Relaxed structures from a DFT study of Cp adsorbed on Si-terminated ZrSi2(021) (axes c < a < b)

They can include metastable forms and reference structures, such as a clean host or a free molecule. Learned potentials proposed many of the starting structures, and made any amorphous part.

A slab (C5H5Si36Zr18), relaxed in rev-vdW-DF2 with the first 30 atoms held:
64
Lattice="9.9472 0 0 -3.7619 9.2084 0 0 0 25" pbc="T T F"
Si 2.498 0.55 6
Si 4.559 3.619 6
Si 6.621 6.689 6
Si 7.399 1.712 6.352
Si -0.487 4.781 6.352
Si 1.575 7.851 6.352
Zr 9.669 0.187 7.045
Zr 1.783 3.256 7.045
Zr 3.845 6.326 7.045
Zr 4.782 1.242 7.301
Zr 6.844 4.311 7.301
Zr -1.041 7.381 7.301
Si -0.833 2.787 7.994
Si 1.229 5.856 7.994
Si 3.291 8.926 7.994
Si 2.007 0.879 8.345
Si 4.068 3.949 8.345
Si 6.13 7.018 8.345
Si 5.917 2.707 9.291
Si -1.969 5.777 9.291
Si 0.093 8.846 9.291
Si 8.756 0.8 9.642
Si 0.871 3.869 9.642
Si 2.932 6.939 9.642
Zr 3.141 2.345 10.335
Zr 5.202 5.414 10.335
Zr -2.683 8.484 10.335
Zr 6.14 0.33 10.591
Zr 8.202 3.4 10.591
Zr 0.316 6.469 10.591
Si 0.504 1.886 11.316
Si 2.575 4.957 11.27
Si 4.63 8.018 11.273
Si 5.419 3.057 11.648
Si -0.396 9.174 11.632
Si -2.483 6.107 11.652
Si 7.262 1.82 12.575
Si -0.646 4.871 12.587
Si 1.418 7.957 12.587
Si 2.274 2.957 13.024
Si 4.329 5.989 12.985
Si -3.575 9.051 13.073
Zr 4.599 1.389 13.587
Zr 6.631 4.449 13.64
Zr -1.239 7.494 13.589
Zr -0.388 2.497 13.938
Zr 1.681 5.567 13.853
Zr 3.729 8.612 13.855
Si 1.961 0.918 14.396
Si 3.911 4.092 14.537
Si 5.919 7.08 14.533
Si 6.999 1.942 14.896
Si -0.866 5.08 14.913
Si 1.184 8.112 14.922
H 1.355 3.381 16.276
C 1.804 1.155 16.366
C 0.962 2.375 16.412
H 2.839 1.227 16.725
C 0.948 0.096 16.922
C -0.292 2.023 16.884
H -2.502 8.269 17.047
H -1.105 2.717 17.088
C 9.655 0.612 17.188
H 8.793 0.051 17.548

A slab (C5H5Si36Zr18), relaxed in rev-vdW-DF2 with the first 30 atoms held:
64
Lattice="9.9472 0 0 -3.7619 9.2084 0 0 0 25" pbc="T T F"
Si 2.498 0.55 6
Si 4.559 3.619 6
Si 6.621 6.689 6
Si 7.399 1.712 6.352
Si -0.487 4.781 6.352
Si 1.575 7.851 6.352
Zr 9.669 0.187 7.045
Zr 1.783 3.256 7.045
Zr 3.845 6.326 7.045
Zr 4.782 1.242 7.301
Zr 6.844 4.311 7.301
Zr -1.041 7.381 7.301
Si -0.833 2.787 7.994
Si 1.229 5.856 7.994
Si 3.291 8.926 7.994
Si 2.007 0.879 8.345
Si 4.068 3.949 8.345
Si 6.13 7.018 8.345
Si 5.917 2.707 9.291
Si -1.969 5.777 9.291
Si 0.093 8.846 9.291
Si 8.756 0.8 9.642
Si 0.871 3.869 9.642
Si 2.932 6.939 9.642
Zr 3.141 2.345 10.335
Zr 5.202 5.414 10.335
Zr -2.683 8.484 10.335
Zr 6.14 0.33 10.591
Zr 8.202 3.4 10.591
Zr 0.316 6.469 10.591
Si 0.51 1.884 11.275
Si 2.568 4.952 11.275
Si 4.624 8.024 11.277
Si 5.423 3.036 11.644
Si -2.487 6.125 11.646
Si -0.398 9.178 11.645
Si 7.234 1.825 12.593
Si -0.657 4.897 12.563
Si 1.411 7.955 12.597
Si 2.242 2.946 12.978
Si 4.33 6.088 12.98
Si -3.625 9.034 13.004
Zr 6.618 4.48 13.616
Zr -1.277 7.521 13.619
Zr 4.587 1.376 13.657
Zr -0.393 2.511 13.805
Zr 1.653 5.551 13.817
Zr 3.715 8.64 13.886
Si 1.874 0.957 14.379
Si 3.952 4.027 14.399
Si 5.937 7.138 14.568
Si 7.063 2.008 14.932
Si -0.88 5.041 14.885
Si 1.172 8.066 14.938
C 3.571 2.214 16.073
H 4.501 1.655 16.245
C 2.24 1.604 16.291
C 3.482 3.663 16.345
H 2.228 0.643 16.829
C 1.407 2.707 16.813
C 2.104 3.871 16.835
H 4.309 4.15 16.879
H 0.361 2.588 17.103
H 1.717 4.84 17.154

A slab (C5H5Si36Zr18), relaxed in rev-vdW-DF2 with the first 30 atoms held:
64
Lattice="9.9472 0 0 -3.7619 9.2084 0 0 0 25" pbc="T T F"
Si 2.498 0.55 6
Si 4.559 3.619 6
Si 6.621 6.689 6
Si 7.399 1.712 6.352
Si -0.487 4.781 6.352
Si 1.575 7.851 6.352
Zr 9.669 0.187 7.045
Zr 1.783 3.256 7.045
Zr 3.845 6.326 7.045
Zr 4.782 1.242 7.301
Zr 6.844 4.311 7.301
Zr -1.041 7.381 7.301
Si -0.833 2.787 7.994
Si 1.229 5.856 7.994
Si 3.291 8.926 7.994
Si 2.007 0.879 8.345
Si 4.068 3.949 8.345
Si 6.13 7.018 8.345
Si 5.917 2.707 9.291
Si -1.969 5.777 9.291
Si 0.093 8.846 9.291
Si 8.756 0.8 9.642
Si 0.871 3.869 9.642
Si 2.932 6.939 9.642
Zr 3.141 2.345 10.335
Zr 5.202 5.414 10.335
Zr -2.683 8.484 10.335
Zr 6.14 0.33 10.591
Zr 8.202 3.4 10.591
Zr 0.316 6.469 10.591
Si 0.509 1.884 11.259
Si 2.571 4.955 11.274
Si 4.633 8.024 11.259
Si 5.415 3.044 11.654
Si -2.488 6.124 11.666
Si -0.425 9.195 11.666
Si 7.228 1.826 12.584
Si -0.66 4.899 12.587
Si 1.4 7.967 12.587
Si -3.582 9.087 12.938
Si 2.227 2.907 13.012
Si 4.337 6.048 13.012
Zr 4.571 1.378 13.664
Zr 6.638 4.455 13.664
Zr -1.271 7.535 13.65
Zr 1.663 5.564 13.791
Zr -0.394 2.49 13.855
Zr 3.731 8.631 13.855
Si 3.95 4.029 14.366
Si 1.76 0.93 14.497
Si 5.989 7.227 14.497
Si 7.03 1.959 14.918
Si -0.836 5.034 14.928
Si 1.209 8.078 14.928
C 3.584 4.276 16.326
H 2.687 4.881 16.527
H 2.738 2.195 16.667
C 3.6 2.857 16.729
C 4.906 4.79 16.731
H 5.198 5.837 16.671
C 4.843 2.56 17.256
C 5.645 3.748 17.258
H 5.159 1.583 17.618
H 6.669 3.819 17.621

A slab (C5H5Si36Zr18), relaxed in rev-vdW-DF2 with the first 30 atoms held:
64
Lattice="9.9472 0 0 -3.7619 9.2084 0 0 0 25" pbc="T T F"
Si 2.498 0.55 6
Si 4.559 3.619 6
Si 6.621 6.689 6
Si 7.399 1.712 6.352
Si -0.487 4.781 6.352
Si 1.575 7.851 6.352
Zr 9.669 0.187 7.045
Zr 1.783 3.256 7.045
Zr 3.845 6.326 7.045
Zr 4.782 1.242 7.301
Zr 6.844 4.311 7.301
Zr -1.041 7.381 7.301
Si -0.833 2.787 7.994
Si 1.229 5.856 7.994
Si 3.291 8.926 7.994
Si 2.007 0.879 8.345
Si 4.068 3.949 8.345
Si 6.13 7.018 8.345
Si 5.917 2.707 9.291
Si -1.969 5.777 9.291
Si 0.093 8.846 9.291
Si 8.756 0.8 9.642
Si 0.871 3.869 9.642
Si 2.932 6.939 9.642
Zr 3.141 2.345 10.335
Zr 5.202 5.414 10.335
Zr -2.683 8.484 10.335
Zr 6.14 0.33 10.591
Zr 8.202 3.4 10.591
Zr 0.316 6.469 10.591
Si 0.504 1.886 11.316
Si 2.575 4.957 11.271
Si 4.63 8.018 11.274
Si 5.419 3.057 11.648
Si -0.397 9.175 11.632
Si -2.483 6.108 11.652
Si 7.261 1.821 12.575
Si -0.646 4.872 12.586
Si 1.418 7.958 12.587
Si 2.273 2.957 13.025
Si 4.329 5.99 12.984
Si -3.575 9.053 13.073
Zr 4.598 1.39 13.588
Zr 6.631 4.45 13.64
Zr -1.24 7.495 13.588
Zr -0.389 2.499 13.938
Zr 1.68 5.567 13.853
Zr 3.728 8.613 13.855
Si 1.958 0.917 14.4
Si 3.911 4.093 14.537
Si 5.92 7.081 14.533
Si 6.999 1.944 14.897
Si -0.867 5.083 14.912
Si 1.183 8.113 14.922
H 1.389 3.387 16.266
C 1.792 1.153 16.37
C 0.975 2.39 16.407
H 2.826 1.204 16.736
C 0.911 0.115 16.925
C -0.289 2.067 16.873
H -1.088 2.779 17.071
H -2.562 8.281 17.055
C 9.628 0.657 17.183
H 8.753 0.116 17.541

A slab (C5H5Si36Zr18), relaxed in rev-vdW-DF2 with the first 30 atoms held:
64
Lattice="9.9472 0 0 -3.7619 9.2084 0 0 0 25" pbc="T T F"
Si 2.498 0.55 6
Si 4.559 3.619 6
Si 6.621 6.689 6
Si 7.399 1.712 6.352
Si -0.487 4.781 6.352
Si 1.575 7.851 6.352
Zr 9.669 0.187 7.045
Zr 1.783 3.256 7.045
Zr 3.845 6.326 7.045
Zr 4.782 1.242 7.301
Zr 6.844 4.311 7.301
Zr -1.041 7.381 7.301
Si -0.833 2.787 7.994
Si 1.229 5.856 7.994
Si 3.291 8.926 7.994
Si 2.007 0.879 8.345
Si 4.068 3.949 8.345
Si 6.13 7.018 8.345
Si 5.917 2.707 9.291
Si -1.969 5.777 9.291
Si 0.093 8.846 9.291
Si 8.756 0.8 9.642
Si 0.871 3.869 9.642
Si 2.932 6.939 9.642
Zr 3.141 2.345 10.335
Zr 5.202 5.414 10.335
Zr -2.683 8.484 10.335
Zr 6.14 0.33 10.591
Zr 8.202 3.4 10.591
Zr 0.316 6.469 10.591
Si 0.503 1.886 11.315
Si 2.575 4.957 11.27
Si 4.63 8.018 11.274
Si 5.419 3.057 11.648
Si -0.396 9.174 11.632
Si -2.483 6.107 11.652
Si 7.262 1.82 12.575
Si -0.646 4.871 12.587
Si 1.418 7.958 12.587
Si 2.274 2.957 13.025
Si 4.329 5.99 12.984
Si -3.575 9.052 13.072
Zr 4.599 1.39 13.588
Zr 6.631 4.45 13.64
Zr -1.24 7.495 13.589
Zr -0.389 2.498 13.938
Zr 1.68 5.567 13.853
Zr 3.729 8.613 13.855
Si 1.96 0.918 14.398
Si 3.911 4.093 14.537
Si 5.92 7.08 14.533
Si 7 1.943 14.896
Si -0.867 5.081 14.913
Si 1.184 8.113 14.922
H 1.356 3.388 16.272
C 1.795 1.16 16.367
C 0.959 2.384 16.411
H 2.83 1.227 16.73
C 0.933 0.107 16.925
C -0.297 2.04 16.883
H -1.107 2.739 17.085
H -2.523 8.278 17.052
C 9.642 0.629 17.191
H 8.779 0.074 17.553
